Relaxed crystal structures

Li2PdS2 (C2/m), relaxed in r2SCAN+rVV10:
{"group": "C2/m", "cell": {"a": 8.348, "b": 3.495, "c": 5.966, "beta": 105.38}, "sites": [["Pd", "2a", 0, 0, 0], ["S", "4i", 0.6156, 0, 0.2568], ["Li", "4i", 0.3368, 0, 0.3085]]}

PdAsS (C2/c), relaxed in r2SCAN+rVV10:
{"group": "C2/c", "cell": {"a": 15.045, "b": 5.845, "c": 5.895, "beta": 114.51}, "sites": [["Pd", "8f", 0.1166, 0.2403, 0.2885], ["As", "8f", 0.0881, 0.6269, 0.3799], ["S", "8f", 0.1557, 0.8719, 0.202]]}

Na2Pd2PtS4 (Immm), relaxed in r2SCAN+rVV10:
{"group": "Immm", "cell": {"a": 14.608, "b": 6.399, "c": 3.509}, "sites": [["Pt", "2a", 0, 0, 0], ["Pd", "4e", 0.6013, 0, 0], ["Na", "4f", 0.7167, 0.5, 0], ["S", "8n", 0.1136, 0.2563, 0]]}

Na2Pd4Pt3S8 (Immm), relaxed in r2SCAN+rVV10:
{"group": "Immm", "cell": {"a": 28.393, "b": 6.279, "c": 3.491}, "sites": [["Pt", "2a", 0, 0, 0], ["Pt", "4e", 0.1214, 0, 0], ["Pd", "4e", 0.5601, 0, 0], ["Pd", "4e", 0.6719, 0, 0], ["Na", "4f", 0.7336, 0.5, 0], ["S", "8n", 0.0604, 0.2484, 0], ["S", "8n", 0.1795, 0.2557, 0]]}

Li2Pd2PtS4 (C2/m), relaxed in r2SCAN+rVV10:
{"group": "C2/m", "cell": {"a": 14.2, "b": 3.455, "c": 6.403, "beta": 105.93}, "sites": [["Pt", "2a", 0, 0, 0], ["Pd", "4i", 0.6104, 0, 0.5681], ["Li", "4i", 0.6987, 0, 0.1458], ["S", "4i", 0.1221, 0, 0.3287], ["S", "4i", 0.1233, 0, 0.8231]]}

Na2Ni2Pd3S6 (Immm), relaxed in r2SCAN+rVV10:
{"group": "Immm", "cell": {"a": 20.94, "b": 6.148, "c": 3.497}, "sites": [["Pd", "2a", 0, 0, 0], ["Pd", "4e", 0.1431, 0, 0], ["Ni", "4e", 0.5783, 0, 0], ["Na", "4f", 0.23, 0.5, 0], ["S", "4h", 0, 0.2623, 0.5], ["S", "8n", 0.6531, 0.2485, 0]]}
